Relaxed structures from a DFT study of the reaction O-H* + InMe3 → O-InMe2* + CH4 (first ligand exchange) on amorphous SiO2 with 4.1 OH per nm²

They can include metastable forms, forms that only their symmetry keeps from distorting, and reference structures, such as a clean host or a free molecule. Many lattices were held, and may come from another functional. Learned potentials proposed many of the starting structures, and made any amorphous part.

A slab (3 C, 21 H, 1 In, 60 O and 29 Si atoms), relaxed in r2SCAN+rVV10 with the first 34 atoms held:
114
Lattice="12.0481 0 0 -0.1842 12.0409 0 0 0 27.5" pbc="T T F"
H 6.495 8.504 6
H 1.397 2.37 6.221
H 5.891 4.253 6.189
H 11.44 11.547 6.236
O 0.269 11.59 6.618
O 0.771 2.226 6.933
O 8.161 3.645 7.092
H 10.634 4.226 7.212
Si 6.606 3.958 7.436
Si 6.571 8.685 7.449
Si 0.771 0.764 7.654
O 7.192 10.182 7.744
H 2.94 4.14 7.884
Si 9.444 3.98 8.027
O 5.941 2.668 8.148
O 7.549 7.546 8.092
O 5.076 8.57 8.086
O 2.237 0.405 8.21
O 6.488 5.182 8.481
O 9.145 0.083 8.704
O 11.695 0.874 8.784
O 9.067 5.368 8.81
O 3.884 10.753 8.875
O 9.703 2.679 8.951
Si 7.654 6.183 8.968
Si 7.948 10.878 9
Si 3.326 0.06 9.346
Si 10.2 1.178 9.301
Si 4.285 9.267 9.312
O 8.806 9.659 9.647
O 2.968 8.441 9.835
O 6.863 11.426 10.101
O 5.329 9.28 10.562
O 2.308 11.819 10.685
Si 3.012 4.296 9.331
O 3 5.893 9.465
O 4.472 1.166 9.662
Si 5.363 2.519 9.668
O 4.385 3.754 9.988
O 1.808 3.587 10.157
O 7.325 6.404 10.544
Si 2.842 7.022 10.579
O 6.531 2.634 10.804
O 10.363 1.095 10.901
Si 9.199 9.475 11.215
O 1.404 6.792 11.294
O 10.692 9.982 11.492
O 11.737 3.281 11.562
O 4.13 7.033 11.582
Si 1.306 3.315 11.677
O 9 7.958 11.71
Si 7.119 11.499 11.705
O 9.057 3.195 11.754
Si 10.46 2.365 11.912
Si 4.956 8.405 11.91
O 7.989 0.871 12.003
Si 7.627 2.441 11.985
Si 7.652 7.09 11.963
Si 2.012 0.285 12.14
O 8.182 10.362 12.105
O 1.953 1.917 12.225
O 0.337 11.78 12.364
O 6.405 8.004 12.486
O 1.701 4.574 12.65
O 5.881 11.367 12.742
Si 1.182 6.12 12.765
Si 11.453 10.55 12.799
O 3.984 9.266 12.861
O 7.924 6.094 13.214
O 0.267 9.296 13.335
O 2.768 11.63 13.267
O 10.707 1.821 13.405
O 11.72 6.151 13.37
O 7.172 2.758 13.507
O 1.984 7.168 13.728
O 10.403 11.184 13.881
Si 3.372 10.288 13.96
H 4.364 6.121 14.289
Si 1.189 8.448 14.374
Si 5.945 11.337 14.394
Si 10.331 0.653 14.457
Si 8.236 6.612 14.728
O 9.717 7.265 14.72
H 8.039 10.629 14.725
O 8.752 0.843 14.757
Si 7.454 1.843 14.846
H 5.435 4.817 14.849
Si 11.195 6.615 14.861
O 2.295 9.502 14.888
O 7.136 10.329 14.895
O 4.574 10.713 14.937
O 6.24 0.784 14.984
H 7.139 8.627 15.11
C 4.653 5.52 15.154
O 7.156 7.666 15.331
O 0.163 7.766 15.431
H 3.781 4.938 15.464
O 11.25 0.761 15.78
O 8.206 5.357 15.774
H 7.755 3.73 15.92
O 11.163 5.342 15.857
O 7.562 2.795 16.124
H 11.304 1.601 16.241
H 10.283 5.087 16.163
H 7.7 5.566 16.6
In 5.357 6.783 16.771
H 3.697 8.991 17.09
H 5.378 9.42 17.436
C 4.615 8.649 17.566
H 6.937 4.757 18.16
C 6.737 5.83 18.248
H 7.678 6.36 18.438
H 4.438 8.527 18.638
H 6.157 5.945 19.171

A slab (3 C, 21 H, 1 In, 60 O and 29 Si atoms), relaxed in r2SCAN+rVV10 with the first 34 atoms held:
114
Lattice="12.0481 0 0 -0.1842 12.0409 0 0 0 27.5" pbc="T T F"
H 6.495 8.504 6
H 1.397 2.37 6.221
H 5.891 4.253 6.189
H 11.44 11.547 6.236
O 0.269 11.59 6.618
O 0.771 2.226 6.933
O 8.161 3.645 7.092
H 10.634 4.226 7.212
Si 6.606 3.958 7.436
Si 6.571 8.685 7.449
Si 0.771 0.764 7.654
O 7.192 10.182 7.744
H 2.94 4.14 7.884
Si 9.444 3.98 8.027
O 5.941 2.668 8.148
O 7.549 7.546 8.092
O 5.076 8.57 8.086
O 2.237 0.405 8.21
O 6.488 5.182 8.481
O 9.145 0.083 8.704
O 11.695 0.874 8.784
O 9.067 5.368 8.81
O 3.884 10.753 8.875
O 9.703 2.679 8.951
Si 7.654 6.183 8.968
Si 7.948 10.878 9
Si 3.326 0.06 9.346
Si 10.2 1.178 9.301
Si 4.285 9.267 9.312
O 8.806 9.659 9.647
O 2.968 8.441 9.835
O 6.863 11.426 10.101
O 5.329 9.28 10.562
O 2.308 11.819 10.685
Si 3.01 4.292 9.332
O 2.988 5.889 9.471
O 4.469 1.167 9.66
Si 5.366 2.518 9.67
O 4.386 3.754 9.99
O 1.809 3.58 10.158
O 7.304 6.424 10.53
Si 2.842 7.023 10.581
O 6.532 2.623 10.805
O 10.366 1.097 10.899
Si 9.197 9.465 11.215
O 1.414 6.806 11.316
O 10.686 9.982 11.499
O 11.735 3.28 11.561
O 4.138 7.028 11.576
Si 1.302 3.311 11.678
O 9.001 7.947 11.7
Si 7.121 11.491 11.707
O 9.05 3.184 11.767
Si 10.457 2.362 11.918
Si 4.971 8.399 11.904
O 7.997 0.858 12.001
Si 7.622 2.426 11.995
Si 7.662 7.068 11.962
Si 2.009 0.283 12.139
O 8.174 10.345 12.106
O 1.958 1.916 12.228
O 0.335 11.783 12.362
O 6.405 7.98 12.502
O 1.707 4.574 12.649
Si 1.178 6.118 12.777
Si 11.446 10.557 12.804
O 5.887 11.353 12.753
O 3.997 9.24 12.878
O 7.924 6.012 13.143
O 0.284 9.308 13.327
O 2.769 11.615 13.261
O 10.722 1.813 13.404
O 11.721 6.164 13.368
O 7.131 2.723 13.504
H 4.8 5.461 13.475
O 1.994 7.15 13.763
O 10.401 11.194 13.888
Si 3.375 10.281 13.957
Si 1.171 8.443 14.375
Si 5.964 11.309 14.405
Si 10.325 0.666 14.47
C 4.826 5.083 14.499
H 5.686 4.425 14.626
H 3.901 4.544 14.708
Si 8.301 6.342 14.714
O 9.676 7.239 14.667
H 8.035 10.506 14.675
O 8.757 0.889 14.783
Si 7.433 1.864 14.882
Si 11.158 6.611 14.863
O 2.303 9.482 14.89
O 7.126 10.26 14.895
O 4.578 10.69 14.943
O 6.255 0.748 15.008
H 7.189 8.369 15.091
O 7.121 7.409 15.284
O 0.132 7.777 15.424
O 8.4 5.104 15.654
O 11.257 0.768 15.786
In 5.039 6.708 15.829
O 11.113 5.356 15.869
H 7.822 3.784 15.951
H 10.177 5.057 15.99
O 7.451 2.841 16.129
H 11.25 1.591 16.282
H 3.746 8.831 16.872
C 4.558 8.208 17.244
H 6.753 5.4 17.444
H 5.445 8.822 17.408
H 5.176 4.519 17.542
C 5.992 4.976 18.109
H 4.255 7.733 18.177
H 6.483 4.171 18.655
H 5.612 5.72 18.807

A slab (3 C, 21 H, 1 In, 60 O and 29 Si atoms), relaxed in r2SCAN+rVV10 with the first 34 atoms held:
114
Lattice="12.0481 0 0 -0.1842 12.0409 0 0 0 27.5" pbc="T T F"
H 6.495 8.504 6
H 1.397 2.37 6.221
H 5.891 4.253 6.189
H 11.44 11.547 6.236
O 0.269 11.59 6.618
O 0.771 2.226 6.933
O 8.161 3.645 7.092
H 10.634 4.226 7.212
Si 6.606 3.958 7.436
Si 6.571 8.685 7.449
Si 0.771 0.764 7.654
O 7.192 10.182 7.744
H 2.94 4.14 7.884
Si 9.444 3.98 8.027
O 5.941 2.668 8.148
O 7.549 7.546 8.092
O 5.076 8.57 8.086
O 2.237 0.405 8.21
O 6.488 5.182 8.481
O 9.145 0.083 8.704
O 11.695 0.874 8.784
O 9.067 5.368 8.81
O 3.884 10.753 8.875
O 9.703 2.679 8.951
Si 7.654 6.183 8.968
Si 7.948 10.878 9
Si 3.326 0.06 9.346
Si 10.2 1.178 9.301
Si 4.285 9.267 9.312
O 8.806 9.659 9.647
O 2.968 8.441 9.835
O 6.863 11.426 10.101
O 5.329 9.28 10.562
O 2.308 11.819 10.685
Si 3.013 4.295 9.332
O 2.995 5.891 9.476
O 4.471 1.166 9.663
Si 5.364 2.519 9.666
O 4.387 3.755 9.989
O 1.812 3.576 10.154
O 7.317 6.409 10.537
Si 2.841 7.025 10.585
O 6.539 2.635 10.792
O 10.372 1.1 10.9
Si 9.195 9.473 11.217
O 1.405 6.795 11.308
O 10.686 9.98 11.504
O 11.742 3.288 11.561
O 4.127 7.038 11.59
Si 1.311 3.31 11.675
O 9.001 7.955 11.704
Si 7.12 11.506 11.706
O 9.063 3.198 11.757
Si 10.466 2.369 11.91
Si 4.966 8.405 11.913
O 8.004 0.875 11.986
Si 7.632 2.443 11.975
Si 7.658 7.081 11.959
Si 2.01 0.278 12.141
O 8.174 10.36 12.107
O 1.951 1.91 12.227
O 0.337 11.771 12.365
O 6.413 7.999 12.484
O 1.72 4.568 12.645
Si 1.188 6.11 12.774
Si 11.451 10.546 12.808
O 5.888 11.403 12.756
O 4.009 9.271 12.878
O 7.931 6.058 13.177
O 0.267 9.292 13.349
O 2.764 11.62 13.269
O 10.724 1.821 13.401
O 11.733 6.119 13.389
O 7.147 2.756 13.486
O 1.992 7.155 13.742
O 10.406 11.188 13.892
Si 3.38 10.288 13.97
Si 1.188 8.436 14.382
Si 5.948 11.367 14.409
Si 10.328 0.662 14.454
O 8.749 0.864 14.738
Si 8.24 6.523 14.719
O 9.704 7.238 14.695
H 8.03 10.596 14.685
Si 7.462 1.878 14.843
Si 11.178 6.597 14.867
O 2.305 9.486 14.893
O 7.124 10.338 14.903
O 6.248 0.812 15.015
O 4.572 10.74 14.951
H 4.41 5.967 15.063
H 7.093 8.568 15.052
H 5.108 4.354 15.333
O 7.127 7.611 15.265
O 0.157 7.748 15.433
O 11.231 0.783 15.789
C 4.726 5.251 15.825
O 8.102 5.364 15.807
H 7.821 3.819 15.901
O 11.104 5.338 15.882
O 7.599 2.86 16.089
H 11.283 1.64 16.221
H 10.197 5.122 16.154
H 3.869 4.989 16.446
In 6.321 6.113 16.945
H 5.778 3.485 18.172
H 6.967 8.177 18.539
C 7.128 7.104 18.647
H 7.392 4.001 18.745
H 8.201 6.907 18.681
C 6.453 3.523 19.029
H 6.67 2.499 19.33
H 6.666 6.761 19.573
H 5.992 4.065 19.854

A slab (3 C, 21 H, 1 In, 60 O and 29 Si atoms), relaxed in r2SCAN+rVV10 with the first 34 atoms held:
114
Lattice="12.0481 0 0 -0.1842 12.0409 0 0 0 27.5" pbc="T T F"
H 6.495 8.504 6
H 1.397 2.37 6.221
H 5.891 4.253 6.189
H 11.44 11.547 6.235
O 0.269 11.591 6.618
O 0.771 2.226 6.933
O 8.161 3.645 7.092
H 10.633 4.226 7.212
Si 6.606 3.958 7.436
Si 6.571 8.685 7.449
Si 0.771 0.764 7.654
O 7.192 10.182 7.743
H 2.94 4.14 7.884
Si 9.444 3.98 8.027
O 5.941 2.668 8.148
O 7.549 7.546 8.092
O 5.076 8.57 8.086
O 2.237 0.405 8.21
O 6.488 5.182 8.481
O 9.145 0.083 8.704
O 11.695 0.874 8.784
O 9.067 5.368 8.81
O 3.884 10.753 8.875
O 9.703 2.679 8.951
Si 7.654 6.183 8.968
Si 7.948 10.878 9
Si 3.326 0.06 9.347
Si 10.2 1.178 9.301
Si 4.285 9.267 9.312
O 8.806 9.659 9.647
O 2.968 8.441 9.835
O 6.863 11.426 10.101
O 5.329 9.28 10.562
O 2.308 11.819 10.685
Si 3.015 4.3 9.331
O 3.008 5.896 9.462
O 4.473 1.164 9.66
Si 5.364 2.516 9.669
O 4.388 3.752 9.988
O 1.809 3.596 10.156
O 7.311 6.43 10.531
Si 2.847 7.022 10.579
O 6.529 2.614 10.815
O 10.347 1.091 10.902
Si 9.201 9.467 11.212
O 1.41 6.796 11.294
O 11.73 3.276 11.541
O 10.683 10.006 11.475
O 4.139 7.032 11.575
Si 1.299 3.324 11.674
O 9.001 7.956 11.716
Si 7.109 11.479 11.703
O 9.046 3.175 11.768
Si 10.461 2.361 11.912
Si 4.961 8.403 11.914
O 7.969 0.847 12.049
Si 7.621 2.422 11.999
Si 7.653 7.081 11.962
Si 2.011 0.296 12.137
O 8.177 10.348 12.109
O 1.956 1.927 12.216
O 0.331 11.804 12.364
O 6.407 7.993 12.508
O 1.681 4.583 12.648
O 5.867 11.308 12.725
Si 1.171 6.133 12.767
Si 11.438 10.575 12.786
O 3.97 9.262 12.853
O 7.937 6.015 13.135
O 0.257 9.32 13.306
O 2.772 11.641 13.259
O 10.727 1.825 13.402
O 11.708 6.182 13.357
O 7.164 2.734 13.529
O 1.97 7.184 13.733
H 4.35 5.716 13.836
Si 3.357 10.288 13.95
O 10.369 11.206 13.861
H 5.543 4.468 14.224
Si 1.165 8.471 14.357
H 7.966 10.264 14.386
Si 5.953 11.236 14.373
Si 10.352 0.681 14.469
C 4.674 5.01 14.604
Si 8.311 6.3 14.699
O 9.69 7.156 14.741
Si 7.419 1.795 14.846
H 3.865 4.287 14.755
O 7.119 10.204 14.85
O 8.801 0.952 14.858
Si 11.213 6.611 14.878
O 2.26 9.534 14.873
O 4.559 10.686 14.939
O 6.255 0.693 14.953
H 7.002 8.084 15.253
O 0.121 7.83 15.413
O 8.629 4.946 15.492
O 7.124 7.141 15.454
O 11.332 0.899 15.732
H 8.017 4.223 15.753
O 11.353 5.383 15.906
H 10.541 4.869 16.02
O 7.384 2.763 16.151
H 11.364 0.244 16.432
In 5.116 6.036 16.472
H 6.564 2.945 16.625
H 4.469 8.736 16.551
H 3.078 7.785 17.067
C 4.166 7.867 17.137
H 7.189 4.801 17.939
C 6.108 4.896 18.069
H 5.684 3.891 18.196
H 4.427 8.048 18.182
H 5.939 5.417 19.015

A slab (3 C, 21 H, 1 In, 60 O and 29 Si atoms), relaxed in r2SCAN+rVV10 with the first 34 atoms held:
114
Lattice="12.0481 0 0 -0.1842 12.0409 0 0 0 27.5" pbc="T T F"
H 6.495 8.504 6
H 1.397 2.37 6.221
H 5.891 4.253 6.189
H 11.44 11.547 6.235
O 0.269 11.591 6.618
O 0.771 2.226 6.933
O 8.161 3.645 7.092
H 10.633 4.226 7.212
Si 6.606 3.958 7.436
Si 6.571 8.685 7.449
Si 0.771 0.764 7.654
O 7.192 10.182 7.743
H 2.94 4.14 7.884
Si 9.444 3.98 8.027
O 5.941 2.668 8.148
O 7.549 7.546 8.092
O 5.076 8.57 8.086
O 2.237 0.405 8.21
O 6.488 5.182 8.481
O 9.145 0.083 8.704
O 11.695 0.874 8.784
O 9.067 5.368 8.81
O 3.884 10.753 8.875
O 9.703 2.679 8.951
Si 7.654 6.183 8.968
Si 7.948 10.878 9
Si 3.326 0.06 9.347
Si 10.2 1.178 9.301
Si 4.285 9.267 9.312
O 8.806 9.659 9.647
O 2.968 8.441 9.835
O 6.863 11.426 10.101
O 5.329 9.28 10.562
O 2.308 11.819 10.685
Si 3.015 4.295 9.33
O 3.004 5.892 9.458
O 4.472 1.165 9.661
Si 5.368 2.517 9.673
O 4.386 3.751 9.988
O 1.807 3.594 10.158
O 7.316 6.426 10.535
Si 2.853 7.019 10.573
O 6.528 2.624 10.819
O 10.355 1.093 10.902
Si 9.204 9.475 11.212
O 1.413 6.789 11.291
O 10.693 9.995 11.484
O 11.729 3.28 11.556
O 4.141 7.026 11.573
Si 1.299 3.312 11.673
O 9.004 7.961 11.713
Si 7.113 11.486 11.705
O 9.045 3.179 11.777
Si 10.454 2.36 11.917
Si 4.957 8.403 11.91
O 7.971 0.856 12.03
Si 7.613 2.428 12.016
Si 7.651 7.095 11.959
Si 2.019 0.285 12.143
O 8.19 10.36 12.105
O 1.947 1.916 12.219
O 0.349 11.77 12.384
O 6.405 8.005 12.499
O 1.694 4.569 12.654
O 5.874 11.305 12.728
Si 1.192 6.12 12.758
O 3.955 9.255 12.843
Si 11.439 10.557 12.803
O 7.937 6.059 13.162
O 0.226 9.282 13.342
O 2.79 11.641 13.262
O 10.728 1.817 13.405
O 11.727 6.137 13.369
O 7.157 2.738 13.538
O 1.977 7.171 13.732
Si 3.371 10.285 13.949
O 10.379 11.194 13.877
H 4.355 5.811 14.141
H 5.633 4.62 14.448
Si 1.181 8.456 14.368
Si 5.963 11.253 14.38
Si 10.324 0.674 14.467
H 8.019 10.381 14.506
Si 8.269 6.428 14.713
O 8.765 0.891 14.81
O 9.711 7.187 14.757
Si 7.411 1.819 14.883
C 4.769 5.125 14.886
Si 11.211 6.615 14.853
O 2.265 9.53 14.869
O 7.133 10.213 14.855
O 4.579 10.661 14.934
O 6.25 0.699 14.957
H 4.016 4.356 15.091
H 7.044 8.31 15.175
O 7.137 7.366 15.407
O 0.158 7.772 15.435
O 8.379 5.063 15.577
O 11.291 0.921 15.741
O 11.115 5.343 15.871
H 11.871 4.77 16.023
H 9.264 4.914 15.954
H 7.531 3.663 16.094
O 7.355 2.709 16.204
H 11.253 0.315 16.484
In 5.275 6.206 16.712
H 4.336 8.819 16.657
H 3.027 7.755 17.17
C 4.099 7.95 17.274
H 6.736 4.335 18.185
C 6.548 5.405 18.285
H 7.507 5.93 18.279
H 4.297 8.209 18.317
H 6.078 5.586 19.256

A slab (3 C, 21 H, 1 In, 60 O and 29 Si atoms), relaxed in r2SCAN+rVV10 with the first 34 atoms held:
114
Lattice="12.0481 0 0 -0.1842 12.0409 0 0 0 27.5" pbc="T T F"
H 6.495 8.504 6
H 1.397 2.37 6.221
H 5.891 4.253 6.189
H 11.44 11.547 6.235
O 0.269 11.591 6.618
O 0.771 2.226 6.933
O 8.161 3.645 7.092
H 10.633 4.226 7.212
Si 6.606 3.958 7.436
Si 6.571 8.685 7.449
Si 0.771 0.764 7.654
O 7.192 10.182 7.743
H 2.94 4.14 7.884
Si 9.444 3.98 8.027
O 5.941 2.668 8.148
O 7.549 7.546 8.092
O 5.076 8.57 8.086
O 2.237 0.405 8.21
O 6.488 5.182 8.481
O 9.145 0.083 8.704
O 11.695 0.874 8.784
O 9.067 5.368 8.81
O 3.884 10.753 8.875
O 9.703 2.679 8.951
Si 7.654 6.183 8.968
Si 7.948 10.878 9
Si 3.326 0.06 9.347
Si 10.2 1.178 9.301
Si 4.285 9.267 9.312
O 8.806 9.659 9.647
O 2.968 8.441 9.835
O 6.863 11.426 10.101
O 5.329 9.28 10.562
O 2.308 11.819 10.685
Si 3.014 4.296 9.331
O 3.008 5.893 9.463
O 4.473 1.164 9.661
Si 5.365 2.516 9.667
O 4.386 3.749 9.99
O 1.809 3.594 10.161
O 7.318 6.418 10.535
Si 2.851 7.021 10.576
O 6.539 2.626 10.797
O 10.351 1.088 10.903
Si 9.203 9.47 11.212
O 1.41 6.79 11.29
O 10.694 9.985 11.484
O 11.734 3.269 11.559
O 4.137 7.03 11.579
Si 1.303 3.311 11.677
O 9.003 7.957 11.712
Si 7.111 11.487 11.705
O 9.056 3.175 11.781
Si 10.463 2.348 11.926
Si 4.962 8.404 11.913
O 7.964 0.862 12.042
Si 7.618 2.436 11.994
Si 7.654 7.084 11.963
Si 2.018 0.283 12.145
O 8.187 10.361 12.103
O 1.959 1.917 12.223
O 0.342 11.781 12.373
O 6.411 8.003 12.49
O 1.692 4.574 12.655
O 5.871 11.321 12.73
Si 1.182 6.124 12.758
Si 11.436 10.566 12.798
O 3.972 9.261 12.852
O 7.931 6.045 13.166
O 0.245 9.307 13.344
O 2.781 11.631 13.267
O 10.739 1.806 13.413
O 11.716 6.152 13.362
O 7.125 2.773 13.503
O 1.973 7.171 13.732
O 10.36 11.205 13.852
Si 3.381 10.285 13.961
Si 1.185 8.464 14.368
Si 5.966 11.274 14.383
Si 10.321 0.664 14.483
H 8.028 10.393 14.47
Si 8.238 6.47 14.717
O 9.697 7.202 14.723
O 8.767 0.976 14.816
Si 7.393 1.85 14.832
Si 11.196 6.64 14.843
O 6.239 0.735 14.947
O 2.292 9.509 14.884
O 7.152 10.265 14.856
O 4.585 10.68 14.944
H 7.033 8.342 15.164
O 7.107 7.395 15.368
O 0.155 7.783 15.429
O 8.368 5.11 15.616
O 11.242 0.701 15.8
H 7.576 3.766 15.945
O 11.089 5.377 15.866
H 9.262 4.986 15.987
O 7.316 2.821 16.124
H 11.836 5.034 16.362
H 11.06 1.361 16.48
H 10.313 3.076 16.81
H 8.152 11.737 17.356
C 10.178 2.945 17.891
H 6.499 11.989 17.955
C 7.74 0.14 18.157
H 10.924 2.233 18.263
In 8.116 2.269 18.336
H 10.392 3.91 18.36
H 6.852 4.65 18.775
H 7.815 11.671 19.089
C 6.865 3.718 19.347
H 5.839 3.359 19.449
H 7.253 3.941 20.344

A slab (3 C, 21 H, 1 In, 60 O and 29 Si atoms), relaxed in r2SCAN+rVV10 with the first 34 atoms held:
114
Lattice="12.0481 0 0 -0.1842 12.0409 0 0 0 27.5" pbc="T T F"
H 6.495 8.504 6
H 1.397 2.37 6.221
H 5.891 4.253 6.189
H 11.44 11.547 6.236
O 0.269 11.59 6.618
O 0.771 2.226 6.933
O 8.161 3.645 7.092
H 10.634 4.226 7.212
Si 6.606 3.958 7.436
Si 6.571 8.685 7.449
Si 0.771 0.764 7.654
O 7.192 10.182 7.744
H 2.94 4.14 7.884
Si 9.444 3.98 8.027
O 5.941 2.668 8.148
O 7.549 7.546 8.092
O 5.076 8.57 8.086
O 2.237 0.405 8.21
O 6.488 5.182 8.481
O 9.145 0.083 8.704
O 11.695 0.874 8.784
O 9.067 5.368 8.81
O 3.884 10.753 8.875
O 9.703 2.679 8.951
Si 7.654 6.183 8.968
Si 7.948 10.878 9
Si 3.326 0.06 9.346
Si 10.2 1.178 9.301
Si 4.285 9.267 9.312
O 8.806 9.659 9.647
O 2.968 8.441 9.835
O 6.863 11.426 10.101
O 5.329 9.28 10.562
O 2.308 11.819 10.685
Si 3.014 4.296 9.331
O 3.005 5.892 9.463
O 4.473 1.164 9.661
Si 5.365 2.517 9.668
O 4.385 3.75 9.991
O 1.808 3.592 10.16
O 7.318 6.417 10.536
Si 2.85 7.021 10.577
O 6.537 2.626 10.801
O 10.351 1.088 10.903
Si 9.202 9.47 11.213
O 1.409 6.791 11.291
O 10.694 9.983 11.485
O 11.734 3.271 11.558
O 4.136 7.029 11.58
Si 1.302 3.311 11.677
O 9.002 7.956 11.713
Si 7.111 11.487 11.705
O 9.055 3.177 11.775
Si 10.462 2.35 11.923
Si 4.961 8.403 11.913
O 7.962 0.862 12.045
Si 7.619 2.437 11.995
Si 7.653 7.083 11.963
Si 2.017 0.282 12.145
O 8.188 10.362 12.102
O 1.957 1.916 12.224
O 0.341 11.78 12.374
O 6.409 8.002 12.49
O 1.693 4.574 12.654
O 5.869 11.319 12.727
Si 1.182 6.124 12.758
Si 11.434 10.565 12.8
O 3.97 9.26 12.852
O 7.929 6.044 13.166
O 2.779 11.63 13.268
O 10.732 1.81 13.412
O 11.716 6.15 13.363
O 0.24 9.306 13.351
O 7.137 2.778 13.507
O 1.972 7.172 13.732
O 10.357 11.206 13.851
Si 3.379 10.284 13.96
Si 1.183 8.463 14.371
Si 5.965 11.275 14.379
Si 10.324 0.665 14.483
H 8.038 10.418 14.515
Si 8.236 6.47 14.718
O 9.698 7.198 14.725
O 8.772 0.975 14.828
Si 7.397 1.85 14.834
Si 11.196 6.636 14.845
O 6.241 0.738 14.937
O 2.29 9.509 14.886
O 7.147 10.265 14.857
O 4.585 10.682 14.942
H 7.037 8.347 15.156
O 7.109 7.402 15.365
O 0.156 7.779 15.433
O 8.362 5.111 15.619
O 11.26 0.7 15.79
O 11.092 5.37 15.867
H 7.573 3.759 15.962
H 9.255 4.985 15.991
O 7.314 2.812 16.132
H 11.834 5.058 16.389
H 11.091 1.359 16.474
H 10.283 3.049 16.825
H 8.256 11.631 17.383
H 6.54 11.91 17.742
C 10.154 2.894 17.903
C 7.745 0.046 18.09
In 8.107 2.173 18.328
H 10.911 2.186 18.259
H 10.356 3.853 18.391
H 6.898 4.542 18.985
H 7.674 11.578 19.051
H 5.771 3.217 19.34
C 6.813 3.535 19.404
H 7.09 3.586 20.46

A slab (12 H, 60 O and 29 Si atoms), relaxed in r2SCAN+rVV10 with the first 34 atoms held:
101
Lattice="12.0481 0 0 -0.1842 12.0409 0 0 0 27.5" pbc="T T F"
H 6.495 8.504 6
H 1.397 2.37 6.221
H 5.891 4.253 6.189
H 11.44 11.547 6.236
O 0.269 11.59 6.618
O 0.771 2.226 6.933
O 8.161 3.645 7.092
H 10.634 4.226 7.212
Si 6.606 3.958 7.436
Si 6.571 8.685 7.449
Si 0.771 0.764 7.654
O 7.192 10.182 7.744
H 2.94 4.14 7.884
Si 9.444 3.98 8.027
O 5.941 2.668 8.148
O 7.549 7.546 8.092
O 5.076 8.57 8.086
O 2.237 0.405 8.21
O 6.488 5.182 8.481
O 9.145 0.083 8.704
O 11.695 0.874 8.784
O 9.067 5.368 8.81
O 3.884 10.753 8.875
O 9.703 2.679 8.951
Si 7.654 6.183 8.968
Si 7.948 10.878 9
Si 3.326 0.06 9.346
Si 10.2 1.178 9.301
Si 4.285 9.267 9.312
O 8.806 9.659 9.647
O 2.968 8.441 9.835
O 6.863 11.426 10.101
O 5.329 9.28 10.562
O 2.308 11.819 10.685
Si 3.013 4.297 9.33
O 3.005 5.893 9.466
O 4.472 1.165 9.662
Si 5.363 2.519 9.668
O 4.385 3.753 9.988
O 1.809 3.586 10.153
O 7.328 6.399 10.545
Si 2.844 7.022 10.579
O 6.531 2.636 10.803
O 10.362 1.093 10.901
Si 9.195 9.473 11.217
O 1.404 6.791 11.291
O 10.689 9.977 11.495
O 11.738 3.281 11.553
O 4.128 7.035 11.585
O 9.059 3.197 11.743
Si 1.306 3.313 11.672
O 8.998 7.957 11.713
Si 7.116 11.501 11.705
Si 10.461 2.366 11.905
Si 4.956 8.407 11.912
O 7.986 0.874 12.007
Si 7.631 2.445 11.981
Si 7.651 7.086 11.966
Si 2.008 0.283 12.14
O 8.179 10.364 12.104
O 1.953 1.916 12.222
O 0.331 11.783 12.356
O 6.406 8.004 12.48
O 1.702 4.573 12.645
O 5.874 11.378 12.739
Si 1.18 6.12 12.76
Si 11.452 10.551 12.798
O 3.986 9.275 12.861
O 7.919 6.092 13.22
O 0.275 9.302 13.337
O 2.756 11.626 13.27
O 10.706 1.828 13.401
O 11.716 6.148 13.358
O 7.185 2.776 13.503
O 1.984 7.162 13.727
O 10.4 11.189 13.876
Si 3.371 10.289 13.965
Si 1.19 8.443 14.374
Si 5.939 11.358 14.391
Si 10.335 0.659 14.453
Si 8.199 6.652 14.731
O 9.71 7.241 14.731
H 8.037 10.674 14.74
O 8.758 0.857 14.765
Si 7.46 1.86 14.841
Si 11.189 6.604 14.851
O 2.3 9.492 14.893
O 7.135 10.37 14.899
O 4.569 10.732 14.94
O 6.234 0.813 14.969
H 7.114 8.644 15.107
O 7.137 7.69 15.32
O 0.155 7.759 15.421
O 11.266 0.762 15.766
O 11.173 5.32 15.838
O 8.134 5.393 15.802
H 7.738 3.753 15.921
O 7.571 2.811 16.12
H 11.347 1.606 16.216
H 10.302 5.069 16.166
H 7.663 5.672 16.597
